Relaxed point defects in SmVO4 (I41/amd)

Each is one defect in a periodic cell, named by the atoms that it adds and removes. Nearby atoms may have rearranged, and its site needn't be the most stable one. Unless it was free, the lattice is the bulk crystal's, which may come from another functional.

O in place of one V atom (O33Sm8V7, charge -4, atomic moments summing to 0.9 μB), loosely relaxed in r2SCAN:
48
Lattice="0 7.2702 -6.3696 7.2702 0 -6.3696 -7.2702 0 -6.3696" pbc="T T T"
O 1.299 5.262 -16.153
V -0.093 5.415 -15.162
O 3.615 6.757 -14.667
O -3.684 6.773 -14.6
O -0.203 4.115 -14.096
O -0.077 6.755 -14.087
V -3.677 5.425 -13.544
V 3.59 5.472 -13.543
Sm 0.128 1.806 -12.803
O -4.994 5.338 -12.472
O 2.275 5.544 -12.467
O -2.383 5.418 -12.435
O 4.886 5.491 -12.437
Sm -0.061 5.435 -11.971
O 0.442 0.147 -11.516
O 0.396 3.465 -11.502
O 3.753 3.177 -10.901
O -3.68 3.17 -10.765
O -1.433 1.81 -10.674
Sm 3.54 5.435 -10.354
Sm -3.732 5.463 -10.359
O 5.851 5.431 -9.906
O -1.424 5.466 -9.907
O 1.295 5.619 -9.785
O -1.478 1.808 -9.31
O 1.56 1.834 -8.976
V -0.099 5.473 -8.793
Sm -3.757 1.814 -8.704
Sm 3.63 1.812 -8.72
O 3.635 4.139 -8.295
O -3.673 4.124 -8.227
O -0.088 4.137 -7.715
O -0.21 6.776 -7.73
Sm 0.24 1.812 -7.352
O -2.197 1.809 -6.735
O 5.031 1.805 -6.702
O -4.792 1.825 -6.625
O 2.468 1.805 -6.468
V -3.455 1.815 -5.564
Sm -0.059 5.457 -5.602
V 3.824 1.812 -5.448
O 0.178 0.498 -5.117
O 0.187 3.125 -5.121
O -3.523 0.456 -4.526
O 3.596 0.455 -4.394
V 0.074 1.814 -4.012
O -1.414 1.823 -3.236
O 1.281 1.809 -2.771

Sm in place of one O atom (O31Sm9V8, charge +1), loosely relaxed in r2SCAN:
48
Lattice="0 7.2702 -6.3696 7.2702 0 -6.3696 -7.2702 0 -6.3696" pbc="T T T"
O -1.271 5.727 -16.411
O 1.364 5.429 -16.229
V -0.011 5.573 -15.199
O -3.53 6.752 -14.641
O 3.618 6.758 -14.517
O -0.163 4.22 -14.184
O 0.072 6.809 -14.025
Sm 0.098 2.034 -13.667
V -3.54 5.446 -13.533
V 3.588 5.379 -13.501
O 2.27 5.337 -12.398
O -2.261 5.439 -12.396
O 4.926 5.406 -12.378
O -4.868 5.461 -12.438
Sm -0.01 5.479 -11.945
O 0.154 3.217 -11.653
O 3.66 3.109 -10.85
O -3.715 3.208 -10.77
V 0.128 2.17 -10.289
Sm 3.484 5.369 -10.286
Sm -3.595 5.48 -10.31
O -1.333 5.55 -9.752
O 1.268 5.676 -9.697
O -1.362 1.648 -9.571
O 1.41 1.811 -9.234
Sm -3.639 1.79 -8.764
Sm 3.678 1.801 -8.744
V -0.061 5.602 -8.62
O 3.699 4.122 -8.262
O -3.644 4.093 -8.248
O 0.019 4.137 -7.708
O -0.178 6.808 -7.272
Sm -0.008 1.774 -7.206
O 2.246 1.882 -6.75
O -4.932 1.767 -6.684
O -2.302 1.802 -6.718
O 4.972 1.957 -6.644
V -3.606 1.794 -5.586
V 3.484 1.968 -5.573
Sm 0.256 5.101 -5.574
Sm 5.599 0.232 -5.281
O 0.027 0.438 -5.13
O -0.076 3.008 -5.127
O -3.582 0.486 -4.477
O 3.489 0.479 -4.496
V 0 1.706 -4.001
O -1.289 1.687 -2.877
O 1.341 1.784 -2.926

Sm in place of one O atom (O31Sm9V8, charge +3), loosely relaxed in r2SCAN:
48
Lattice="0 7.2702 -6.3696 7.2702 0 -6.3696 -7.2702 0 -6.3696" pbc="T T T"
O -1.243 5.735 -16.395
O 1.383 5.372 -16.228
V 0.03 5.552 -15.193
O -3.503 6.744 -14.693
O 3.621 6.765 -14.513
O -0.173 4.205 -14.196
O 0.154 6.787 -14.036
Sm 0.133 2.017 -13.676
V 3.629 5.39 -13.494
V -3.506 5.463 -13.55
O -4.834 5.494 -12.46
O 2.309 5.33 -12.398
O 4.964 5.427 -12.361
O -2.234 5.458 -12.412
Sm 0.02 5.47 -11.947
O 0.149 3.209 -11.684
O 3.639 3.087 -10.841
O -3.822 3.231 -10.803
V 0.105 2.244 -10.264
Sm 3.474 5.288 -10.278
Sm -3.566 5.512 -10.31
O -1.308 5.551 -9.746
O 1.28 5.702 -9.683
O -1.391 1.669 -9.569
O 1.378 1.812 -9.23
Sm 3.642 1.787 -8.773
Sm -3.655 1.808 -8.747
V -0.052 5.624 -8.612
O -3.588 4.109 -8.242
O 3.727 4.104 -8.239
O 0.023 4.147 -7.742
Sm -0.087 1.746 -7.219
O -0.168 6.815 -7.242
O -4.944 1.751 -6.703
O -2.338 1.785 -6.72
O 2.181 2.04 -6.72
O 4.89 1.873 -6.525
V -3.633 1.781 -5.589
V 3.415 2.003 -5.585
Sm 0.322 5.036 -5.592
Sm 5.703 0.183 -5.168
O -0.003 0.431 -5.125
O -0.156 2.98 -5.137
O 3.54 0.541 -4.604
O -3.608 0.485 -4.477
V -0.043 1.695 -4.003
O 1.324 1.796 -2.965
O -1.303 1.671 -2.851

Sm in place of one O atom (O31Sm9V8, charge +5), loosely relaxed in r2SCAN:
48
Lattice="0 7.2702 -6.3696 7.2702 0 -6.3696 -7.2702 0 -6.3696" pbc="T T T"
O -1.288 5.739 -16.405
V -0.023 5.374 -15.238
O -3.721 6.809 -14.704
O 3.486 6.865 -14.605
O -0.232 4.066 -14.152
O 0.178 6.644 -14.141
Sm 0.162 1.878 -13.765
V -3.642 5.526 -13.553
V 3.671 5.582 -13.497
O -4.992 5.465 -12.479
O 2.336 5.435 -12.405
O -2.33 5.579 -12.439
O 5.037 5.81 -12.391
Sm -0.045 5.314 -12.099
O 0.014 2.773 -11.481
Sm -1.327 0.531 -11.133
O -3.72 3.263 -10.86
O 3.797 3.173 -10.843
Sm 3.505 5.391 -10.325
Sm -3.692 5.576 -10.346
O 1.068 4.804 -9.932
O -5.998 5.186 -9.948
V 0.217 2.99 -9.792
O -1.379 5.647 -9.79
O -1.199 1.984 -9.315
O 1.389 1.974 -9.257
Sm 3.756 1.858 -8.775
Sm -3.634 1.964 -8.68
V -0.109 5.51 -8.726
O 3.68 4.175 -8.252
O -3.479 4.257 -8.198
O -0.227 3.974 -7.915
O 0.056 6.687 -7.476
Sm -0.061 1.531 -7.128
O -2.326 1.703 -6.677
O -4.948 1.966 -6.695
O 2.247 1.968 -6.714
O 4.995 1.796 -6.49
Sm 0.104 4.945 -5.659
V -3.634 1.858 -5.571
V 3.499 1.985 -5.586
O -0.134 2.839 -5.182
O 0.145 0.232 -5.086
O -3.769 0.573 -4.461
O 3.751 0.635 -4.444
V 0.023 1.57 -4.036
O 1.372 1.762 -2.997
O -1.245 1.537 -2.896

Sm in place of one O atom (O31Sm9V8, charge +2, atomic moments summing to 0.9 μB), loosely relaxed in r2SCAN:
48
Lattice="0 7.2702 -6.3696 7.2702 0 -6.3696 -7.2702 0 -6.3696" pbc="T T T"
O -1.262 5.738 -16.404
O 1.366 5.41 -16.223
V 0.001 5.566 -15.2
O -3.516 6.744 -14.644
O 3.632 6.75 -14.512
O -0.177 4.216 -14.199
O 0.095 6.793 -14.034
Sm 0.108 2.03 -13.689
V 3.614 5.384 -13.486
V -3.531 5.451 -13.528
O 2.292 5.346 -12.395
O -2.251 5.445 -12.399
O 4.961 5.41 -12.369
O -4.864 5.479 -12.441
Sm 0.003 5.476 -11.949
O 0.158 3.217 -11.68
O 3.644 3.106 -10.846
O -3.739 3.235 -10.736
V 0.122 2.202 -10.287
Sm 3.485 5.34 -10.274
Sm -3.584 5.494 -10.301
O -1.316 5.548 -9.754
O 1.272 5.684 -9.692
O -1.362 1.657 -9.551
O 1.402 1.779 -9.258
Sm -3.64 1.793 -8.757
Sm 3.666 1.79 -8.743
V -0.057 5.611 -8.623
O -3.617 4.099 -8.22
O 3.706 4.118 -8.244
O 0.018 4.148 -7.729
O -0.163 6.811 -7.282
Sm -0.041 1.758 -7.226
O 2.201 1.928 -6.781
O -4.946 1.748 -6.688
O -2.317 1.8 -6.707
O 4.959 1.891 -6.609
V -3.623 1.79 -5.585
V 3.415 2.024 -5.575
Sm 0.27 5.081 -5.575
Sm 5.603 0.228 -5.241
O 0.019 0.433 -5.126
O -0.105 3.001 -5.137
O -3.588 0.486 -4.48
O 3.538 0.493 -4.512
V -0.013 1.704 -4.012
O 1.332 1.795 -2.952
O -1.293 1.677 -2.889

Sm in place of one O atom (O31Sm9V8, charge +4, atomic moments summing to 0.9 μB), loosely relaxed in r2SCAN:
48
Lattice="0 7.2702 -6.3696 7.2702 0 -6.3696 -7.2702 0 -6.3696" pbc="T T T"
O -1.261 5.779 -16.414
V -0.005 5.394 -15.25
O -3.74 6.805 -14.698
O 3.504 6.851 -14.618
O -0.244 4.073 -14.188
O 0.209 6.641 -14.13
Sm 0.137 1.896 -13.748
V -3.639 5.519 -13.557
V 3.686 5.563 -13.513
O -4.987 5.44 -12.483
O 2.347 5.413 -12.428
O -2.322 5.597 -12.449
O 5.038 5.775 -12.407
Sm -0.031 5.266 -12.088
O -0.103 2.768 -11.513
Sm -1.275 0.65 -11.063
O -3.69 3.244 -10.864
O 3.809 3.174 -10.842
Sm -3.671 5.562 -10.356
Sm 3.527 5.414 -10.342
O -5.981 5.194 -9.962
O 1.138 4.913 -9.946
O -1.352 5.601 -9.814
V 0.216 3.025 -9.728
O -1.263 1.883 -9.256
O 1.409 2.018 -9.19
Sm 3.736 1.855 -8.763
V -0.063 5.522 -8.752
Sm -3.621 1.941 -8.681
O 3.712 4.176 -8.26
O -3.468 4.242 -8.224
O -0.214 4.004 -7.893
O 0.078 6.706 -7.502
Sm -0.09 1.532 -7.143
O 2.223 1.943 -6.685
O -4.962 1.989 -6.694
O -2.345 1.67 -6.643
O 4.958 1.774 -6.528
Sm 0.077 4.965 -5.677
V -3.66 1.857 -5.559
V 3.493 1.953 -5.581
O -0.146 2.85 -5.181
O 0.129 0.225 -5.081
O -3.822 0.567 -4.454
O 3.744 0.61 -4.447
V 0.016 1.569 -4.039
O 1.365 1.765 -3.002
O -1.259 1.532 -2.905

Sm in place of one V atom (O32Sm9V7, charge -2), loosely relaxed in r2SCAN:
48
Lattice="0 7.2702 -6.3696 7.2702 0 -6.3696 -7.2702 0 -6.3696" pbc="T T T"
O -1.338 5.592 -16.32
O 1.335 5.586 -16.318
V -0.002 5.539 -15.242
O -3.766 6.76 -14.626
O 3.761 6.76 -14.626
O -0.006 4.152 -14.3
O -0.001 6.785 -14.062
Sm 0.001 1.817 -13.621
V -3.636 5.452 -13.537
V 3.635 5.452 -13.537
O -4.945 5.326 -12.449
O 4.942 5.324 -12.448
O -2.328 5.579 -12.449
O 2.326 5.58 -12.449
Sm -0.002 5.425 -12.064
O 0 0.337 -11.893
O 0.004 3.298 -11.893
O -3.498 3.154 -10.756
O 3.494 3.154 -10.755
Sm 0 1.818 -10.352
Sm 3.633 5.45 -10.352
Sm -3.636 5.451 -10.352
O -1.338 5.311 -9.95
O 1.334 5.314 -9.949
V -0.002 5.365 -8.873
O -1.481 1.813 -8.811
O 1.48 1.82 -8.812
Sm -3.608 1.817 -8.639
Sm 3.608 1.816 -8.64
O -3.762 4.143 -8.255
O 3.764 4.143 -8.255
O -0.006 6.754 -7.932
O 0.001 4.119 -7.693
Sm 0 1.817 -7.084
O -4.968 1.817 -6.643
O 4.969 1.814 -6.642
O -2.337 1.814 -6.401
O 2.338 1.815 -6.405
Sm -0.001 5.48 -5.696
V -3.725 1.816 -5.46
V 3.725 1.815 -5.46
O 0.003 0.474 -5.04
O -0.002 3.161 -5.042
O -3.777 0.478 -4.384
O 3.773 0.478 -4.384
V 0 1.818 -3.983
O -1.344 1.822 -2.927
O 1.343 1.817 -2.926

Sm in place of one V atom (O32Sm9V7, charge -1, atomic moments summing to 0.8 μB), loosely relaxed in r2SCAN:
48
Lattice="0 7.2702 -6.3696 7.2702 0 -6.3696 -7.2702 0 -6.3696" pbc="T T T"
O -1.33 5.595 -16.32
O 1.329 5.563 -16.318
V -0.001 5.534 -15.238
O -3.764 6.76 -14.628
O 3.757 6.763 -14.625
O -0.017 4.159 -14.267
O 0.017 6.81 -14.085
Sm 0 1.815 -13.637
V -3.635 5.451 -13.537
V 3.636 5.451 -13.536
O -4.947 5.326 -12.451
O -2.323 5.577 -12.451
O 4.945 5.323 -12.447
O 2.326 5.582 -12.448
Sm 0.004 5.474 -12.059
O -0.012 0.331 -11.871
O 0.023 3.311 -11.883
O -3.511 3.145 -10.754
O 3.488 3.146 -10.752
Sm -0.013 1.831 -10.367
Sm 3.634 5.45 -10.352
Sm -3.636 5.45 -10.352
O -1.329 5.332 -9.95
O 1.329 5.311 -9.95
V -0.001 5.37 -8.868
O -1.484 1.796 -8.83
O 1.475 1.833 -8.843
Sm -3.66 1.811 -8.639
Sm 3.65 1.819 -8.639
O -3.757 4.138 -8.253
O 3.761 4.14 -8.256
O 0.008 6.745 -7.898
O -0.014 4.094 -7.714
Sm 0.002 1.817 -7.061
O -4.989 1.801 -6.625
O 4.989 1.827 -6.625
O -2.345 1.824 -6.431
O 2.346 1.804 -6.436
Sm -0.004 5.438 -5.69
V -3.722 1.815 -5.462
V 3.721 1.815 -5.464
O 0.003 0.482 -5.043
O -0.003 3.155 -5.045
O -3.76 0.485 -4.381
O 3.78 0.485 -4.381
V -0.002 1.819 -3.982
O -1.339 1.822 -2.921
O 1.334 1.817 -2.92

V in place of one O atom (O31Sm8V9, charge +1, atomic moments summing to 1.7 μB), loosely relaxed in r2SCAN:
48
Lattice="0 7.2702 -6.3696 7.2702 0 -6.3696 -7.2702 0 -6.3696" pbc="T T T"
O -1.311 5.858 -16.363
O 1.319 5.414 -16.253
V -0.022 5.562 -15.197
O -3.619 6.733 -14.592
O 3.545 6.766 -14.643
O -0.187 4.19 -14.203
O 0.115 6.79 -14.019
Sm -0.026 1.886 -13.62
V -3.564 5.414 -13.513
V 3.705 5.515 -13.498
O -4.896 5.381 -12.43
O 2.366 5.384 -12.441
O -2.263 5.453 -12.405
O 5.027 5.828 -12.368
Sm 0.035 5.468 -11.978
O 0.105 3.18 -11.634
V -1.744 0.312 -11.193
O 3.677 3.118 -10.865
O -3.708 3.167 -10.723
V 0.037 2.021 -10.374
Sm -3.608 5.441 -10.318
Sm 3.555 5.381 -10.293
O 1.309 5.427 -9.858
O -1.308 5.551 -9.849
O -1.443 1.603 -9.55
O 1.322 1.762 -9.277
Sm 3.605 1.78 -8.761
V -0.002 5.486 -8.756
Sm -3.696 1.81 -8.727
O 3.749 4.086 -8.243
O -3.429 4.152 -8.144
O -0.054 4.111 -7.709
O 0.083 6.775 -7.61
Sm 0.007 1.791 -7.192
O 2.283 1.823 -6.772
O -4.981 1.788 -6.663
O -2.324 1.755 -6.705
O 5.069 1.61 -6.403
V -3.636 1.791 -5.589
Sm 0.134 5.317 -5.646
V 3.484 1.893 -5.518
O 0.037 0.495 -5.098
O -0.106 3.121 -5.114
O -3.648 0.478 -4.494
O 3.551 0.441 -4.379
V -0.047 1.802 -4.006
O -1.354 1.739 -2.895
O 1.278 1.866 -2.924

V in place of one O atom (O31Sm8V9, charge +3, atomic moments summing to 1.8 μB), loosely relaxed in r2SCAN:
48
Lattice="0 7.2702 -6.3696 7.2702 0 -6.3696 -7.2702 0 -6.3696" pbc="T T T"
O -1.283 5.943 -16.4
O 1.335 5.411 -16.243
V 0.005 5.575 -15.19
O -3.607 6.734 -14.633
O 3.548 6.8 -14.622
O -0.178 4.2 -14.211
O 0.162 6.796 -14.025
Sm 0.015 1.891 -13.651
V -3.545 5.431 -13.525
V 3.727 5.537 -13.502
O 2.392 5.392 -12.452
O -4.867 5.407 -12.428
O -2.246 5.469 -12.418
O 5.04 5.917 -12.327
Sm 0.045 5.466 -11.974
O 0.104 3.143 -11.618
V -1.804 0.228 -11.132
O 3.666 3.104 -10.876
O -3.766 3.151 -10.805
V 0.04 1.975 -10.391
Sm 3.519 5.311 -10.275
Sm -3.584 5.478 -10.328
O 1.303 5.429 -9.867
O -1.302 5.54 -9.846
O -1.518 1.52 -9.674
O 1.276 1.756 -9.246
Sm 3.579 1.801 -8.841
V -0.002 5.487 -8.753
Sm -3.725 1.836 -8.693
O 3.761 4.079 -8.236
O -3.401 4.18 -8.156
O -0.043 4.104 -7.714
O 0.076 6.767 -7.586
Sm -0.026 1.795 -7.152
O -4.989 1.789 -6.673
O -2.334 1.757 -6.734
O 2.327 1.897 -6.729
O 5.109 1.556 -6.202
Sm 0.183 5.28 -5.66
V -3.637 1.784 -5.61
V 3.497 1.849 -5.506
O 0.022 0.498 -5.097
O -0.127 3.111 -5.107
O -3.666 0.483 -4.504
O 3.503 0.463 -4.404
V -0.071 1.795 -3.996
O -1.364 1.738 -2.86
O 1.273 1.861 -2.934

V in place of one O atom (O31Sm8V9, charge +5, atomic moments summing to 1.8 μB), loosely relaxed in r2SCAN:
48
Lattice="0 7.2702 -6.3696 7.2702 0 -6.3696 -7.2702 0 -6.3696" pbc="T T T"
O -1.234 5.979 -16.424
V 0.002 5.53 -15.186
O -3.629 6.724 -14.662
O 3.492 6.794 -14.609
O -0.23 4.181 -14.179
O 0.239 6.755 -14.042
Sm 0.082 1.927 -13.597
V -3.596 5.424 -13.545
V 3.703 5.523 -13.503
O 2.366 5.321 -12.458
O -4.939 5.378 -12.455
O -2.292 5.46 -12.44
O 5.021 5.883 -12.305
Sm 0.007 5.486 -12.02
O 0.087 3.16 -11.454
V -1.829 0.225 -11.134
O 3.765 3.095 -10.877
O -3.723 3.157 -10.812
Sm -3.64 5.495 -10.352
Sm 3.505 5.298 -10.287
O -5.97 5.299 -9.886
O 1.25 5.466 -9.88
O -1.333 5.762 -9.91
V -0.059 2.694 -9.842
O -1.371 1.535 -9.737
O 1.255 1.814 -9.353
Sm 3.648 1.784 -8.857
V -0.075 5.546 -8.83
Sm -3.687 1.829 -8.689
O -0.244 3.794 -8.317
O 3.72 4.071 -8.258
O -3.361 4.191 -8.181
O 0.025 6.643 -7.508
Sm 0.014 1.648 -7.034
O 2.371 1.948 -6.75
O -2.298 1.701 -6.743
O -4.956 1.832 -6.671
O 5.174 1.54 -6.181
V -3.6 1.779 -5.608
Sm 0.153 5.147 -5.604
V 3.539 1.885 -5.53
O -0.126 3.034 -5.135
O 0.102 0.461 -5.026
O -3.677 0.486 -4.501
O 3.524 0.481 -4.449
V -0.029 1.771 -3.936
O 1.307 1.885 -2.886
O -1.304 1.694 -2.795

V in place of one O atom (O31Sm8V9, charge +2, atomic moments summing to 2.6 μB), loosely relaxed in r2SCAN:
48
Lattice="0 7.2702 -6.3696 7.2702 0 -6.3696 -7.2702 0 -6.3696" pbc="T T T"
O -1.303 5.877 -16.362
O 1.327 5.407 -16.253
V -0.007 5.565 -15.194
O -3.618 6.736 -14.624
O 3.549 6.777 -14.631
O -0.181 4.195 -14.201
O 0.154 6.794 -14.023
Sm 0.01 1.895 -13.64
V -3.56 5.425 -13.528
V 3.711 5.51 -13.502
O -4.887 5.401 -12.439
O 2.374 5.371 -12.446
O -2.26 5.467 -12.419
O 5.022 5.829 -12.355
Sm 0.034 5.474 -11.98
O 0.102 3.167 -11.635
V -1.743 0.274 -11.158
O 3.672 3.101 -10.866
O -3.755 3.146 -10.799
V 0.033 2.043 -10.351
Sm 3.55 5.333 -10.285
Sm -3.601 5.458 -10.337
O 1.309 5.429 -9.864
O -1.306 5.535 -9.85
O -1.456 1.62 -9.548
O 1.311 1.781 -9.252
Sm 3.604 1.788 -8.797
V -0.001 5.487 -8.756
Sm -3.71 1.819 -8.71
O 3.754 4.077 -8.241
O -3.426 4.157 -8.171
O -0.047 4.107 -7.716
O 0.07 6.777 -7.605
Sm -0.02 1.793 -7.162
O -4.981 1.784 -6.669
O -2.332 1.752 -6.713
O 2.313 1.873 -6.725
O 5.055 1.61 -6.333
Sm 0.15 5.296 -5.653
V -3.637 1.777 -5.593
V 3.513 1.845 -5.517
O 0.025 0.499 -5.092
O -0.126 3.117 -5.108
O -3.654 0.473 -4.492
O 3.519 0.453 -4.413
V -0.057 1.804 -3.999
O -1.355 1.744 -2.871
O 1.281 1.871 -2.929

V in place of one O atom (O31Sm8V9, charge +4, atomic moments summing to 1 μB), loosely relaxed in r2SCAN:
48
Lattice="0 7.2702 -6.3696 7.2702 0 -6.3696 -7.2702 0 -6.3696" pbc="T T T"
O -1.238 6.019 -16.444
O 1.347 5.405 -16.241
V 0.024 5.592 -15.192
O -3.593 6.717 -14.644
O 3.523 6.787 -14.611
O -0.19 4.22 -14.224
O 0.204 6.807 -14.032
Sm 0.019 1.919 -13.688
V -3.524 5.424 -13.523
V 3.712 5.522 -13.504
O -4.846 5.398 -12.426
O 2.394 5.375 -12.441
O -2.231 5.47 -12.414
O 5.056 5.932 -12.329
Sm 0.045 5.488 -11.97
O 0.098 3.149 -11.618
V -1.867 0.158 -11.191
O 3.662 3.087 -10.871
O -3.77 3.153 -10.803
V 0.012 2.026 -10.36
Sm -3.573 5.476 -10.329
Sm 3.482 5.278 -10.248
O 1.289 5.452 -9.856
O -1.303 5.562 -9.823
O -1.521 1.519 -9.716
O 1.254 1.821 -9.247
Sm 3.597 1.787 -8.84
Sm -3.735 1.818 -8.692
V -0.008 5.514 -8.728
O 3.774 4.064 -8.229
O -3.413 4.171 -8.155
O -0.049 4.1 -7.732
O 0.072 6.772 -7.529
Sm -0.041 1.793 -7.123
O -2.347 1.741 -6.74
O -5.004 1.777 -6.667
O 2.332 1.924 -6.728
O 5.117 1.54 -6.205
Sm 0.229 5.217 -5.662
V -3.646 1.771 -5.611
V 3.504 1.877 -5.521
O 0.024 0.494 -5.095
O -0.141 3.092 -5.104
O -3.686 0.479 -4.496
O 3.534 0.461 -4.428
V -0.073 1.783 -3.987
O -1.365 1.724 -2.854
O 1.277 1.855 -2.936

V in place of one O atom (O31Sm8V9, charge +6, atomic moments summing to 0.8 μB), loosely relaxed in r2SCAN:
48
Lattice="0 7.2702 -6.3696 7.2702 0 -6.3696 -7.2702 0 -6.3696" pbc="T T T"
O -1.219 6.144 -16.479
O 1.345 5.466 -16.241
V 0.049 5.647 -15.172
O -3.566 6.658 -14.674
O 3.473 6.744 -14.596
O -0.172 4.286 -14.203
O 0.259 6.877 -14.049
Sm 0.041 1.967 -13.731
V -3.484 5.38 -13.527
V 3.665 5.458 -13.53
O -4.805 5.347 -12.433
O 2.387 5.32 -12.43
O -2.21 5.438 -12.401
O 5.054 5.95 -12.352
Sm 0.034 5.547 -11.946
O 0.116 3.142 -11.583
O 3.673 3.036 -10.871
O -3.791 3.114 -10.8
V 0.104 1.99 -10.382
Sm -3.567 5.454 -10.34
Sm 3.375 5.172 -10.197
O -1.43 1.473 -9.805
O 1.238 5.502 -9.838
O -1.34 5.661 -9.798
O 1.25 2.084 -9.189
Sm 3.645 1.734 -8.861
Sm -3.736 1.753 -8.661
V -0.058 5.587 -8.701
O 3.806 3.997 -8.204
O -3.46 4.12 -8.182
O -0.117 4.16 -7.729
O 0.047 6.823 -7.467
Sm -0.09 1.858 -7.108
O -5.024 1.748 -6.657
O -2.369 1.682 -6.745
O 2.345 1.954 -6.724
O 5.149 1.444 -6.144
Sm 0.301 5.223 -5.681
V -3.661 1.724 -5.605
V 3.499 1.894 -5.542
O 0.051 0.536 -5.118
O -0.16 3.124 -5.103
V 5.308 0.043 -4.876
O -3.757 0.444 -4.48
O 3.589 0.386 -4.473
V -0.059 1.808 -4.001
O 1.301 1.88 -2.953
O -1.342 1.735 -2.854

V in place of one Sm atom (O32Sm7V9, charge +2), loosely relaxed in r2SCAN:
48
Lattice="0 7.2702 -6.3696 7.2702 0 -6.3696 -7.2702 0 -6.3696" pbc="T T T"
O -1.294 5.535 -16.323
O 1.301 5.537 -16.315
V 0.001 5.412 -15.178
O -3.423 6.757 -14.566
O 3.416 6.754 -14.568
O -0.001 3.921 -14.458
O -0.012 6.545 -13.812
Sm -0.002 1.798 -13.591
V -3.317 5.448 -13.486
V 3.282 5.449 -13.479
O -1.816 5.421 -12.44
O 1.798 5.429 -12.419
O 4.639 5.449 -12.448
O -4.662 5.451 -12.439
V -0.036 5.579 -11.89
O 0.002 3.673 -11.473
O -0.002 0.836 -11.43
O -3.633 3.141 -10.843
O 3.632 3.135 -10.843
V -0.002 2.193 -10.407
Sm -3.617 5.45 -10.272
Sm 3.632 5.45 -10.283
O -1.259 5.486 -9.92
O 1.345 5.477 -9.786
O -1.301 2.029 -9.305
O 1.296 2.029 -9.302
Sm -3.628 1.823 -8.754
Sm 3.619 1.817 -8.756
V 0.007 5.45 -8.742
O 3.838 4.149 -8.209
O -3.85 4.151 -8.21
O -0.018 4.131 -7.623
O -0.015 6.74 -7.586
Sm -0.002 1.761 -7.255
O -4.95 1.815 -6.676
O -2.296 1.789 -6.67
O 2.293 1.792 -6.669
O 4.945 1.819 -6.678
V -3.628 1.808 -5.571
V 3.625 1.813 -5.571
Sm 0.002 5.442 -5.586
O -0.001 2.889 -5.1
O 0.006 0.037 -5.012
O -3.618 0.486 -4.465
O 3.621 0.494 -4.463
V -0.002 1.575 -4.009
O -1.314 1.625 -2.945
O 1.309 1.623 -2.943

V in place of one Sm atom (O32Sm7V9, charge +3, atomic moments summing to 0.8 μB), loosely relaxed in r2SCAN:
48
Lattice="0 7.2702 -6.3696 7.2702 0 -6.3696 -7.2702 0 -6.3696" pbc="T T T"
O 1.325 5.494 -16.292
O -1.269 5.551 -16.279
V 0.034 5.361 -15.177
O -3.45 6.764 -14.56
O 3.453 6.759 -14.599
O -0.008 3.859 -14.516
O 0.097 6.435 -13.664
Sm 0.004 1.774 -13.586
V -3.375 5.457 -13.487
V 3.297 5.466 -13.518
O 1.703 5.49 -12.518
O 4.623 5.459 -12.456
O -1.882 5.441 -12.408
O -4.725 5.461 -12.446
V -0.167 5.563 -11.768
O -0.013 3.686 -11.481
O 0.008 0.807 -11.415
O -3.631 3.146 -10.854
O 3.635 3.158 -10.853
V 0.002 2.171 -10.399
Sm -3.599 5.453 -10.307
Sm 3.66 5.465 -10.261
O -1.225 5.474 -9.978
O 1.36 5.459 -9.824
O -1.29 2.018 -9.3
O 1.297 2.02 -9.3
Sm -3.633 1.828 -8.765
Sm 3.632 1.835 -8.761
V 0.038 5.447 -8.759
O -3.819 4.167 -8.229
O 3.808 4.161 -8.206
O -0.002 4.141 -7.639
O 0.002 6.728 -7.61
Sm 0.008 1.807 -7.228
O -4.942 1.836 -6.68
O -2.292 1.787 -6.679
O 2.298 1.778 -6.675
O 4.952 1.825 -6.678
V -3.621 1.823 -5.575
V 3.632 1.81 -5.574
Sm 0.019 5.45 -5.591
O -0.001 2.92 -5.094
O -0.035 0.052 -4.974
O -3.625 0.5 -4.47
O 3.638 0.492 -4.462
V -0.005 1.599 -3.998
O -1.316 1.625 -2.936
O 1.311 1.617 -2.938

V in place of one Sm atom (O32Sm7V9, charge +1, atomic moments summing to 0.9 μB), loosely relaxed in r2SCAN:
48
Lattice="0 7.2702 -6.3696 7.2702 0 -6.3696 -7.2702 0 -6.3696" pbc="T T T"
O -1.302 5.542 -16.305
O 1.306 5.544 -16.296
V -0.002 5.422 -15.158
O -3.457 6.765 -14.563
O 3.434 6.76 -14.562
O -0.008 3.922 -14.452
O -0.025 6.554 -13.812
Sm 0.004 1.82 -13.559
V -3.354 5.456 -13.477
V 3.304 5.452 -13.459
O 1.889 5.445 -12.374
O -4.712 5.453 -12.43
O -1.905 5.455 -12.409
O 4.683 5.451 -12.439
V -0.082 5.654 -11.801
O 0.003 0.67 -11.46
O 0.01 3.42 -11.49
O 3.629 3.135 -10.836
O -3.617 3.15 -10.839
V 0.004 2.038 -10.417
Sm -3.627 5.454 -10.276
Sm 3.637 5.453 -10.297
O -1.207 5.506 -10.04
O 1.345 5.489 -9.81
O -1.307 1.936 -9.298
O 1.31 1.931 -9.29
Sm 3.619 1.815 -8.751
V 0.006 5.45 -8.773
Sm -3.618 1.831 -8.75
O -3.833 4.151 -8.205
O 3.816 4.15 -8.202
O -0.034 4.131 -7.675
O -0.03 6.742 -7.637
Sm 0.002 1.734 -7.232
O -4.941 1.797 -6.67
O -2.296 1.81 -6.662
O 2.301 1.823 -6.659
O 4.946 1.804 -6.675
V -3.624 1.81 -5.565
V 3.632 1.82 -5.566
Sm -0.007 5.464 -5.577
O 0.008 0.237 -5.095
O -0.001 2.992 -5.105
O -3.607 0.485 -4.464
O 3.62 0.501 -4.462
V 0.002 1.665 -4.011
O -1.32 1.663 -2.944
O 1.321 1.665 -2.941
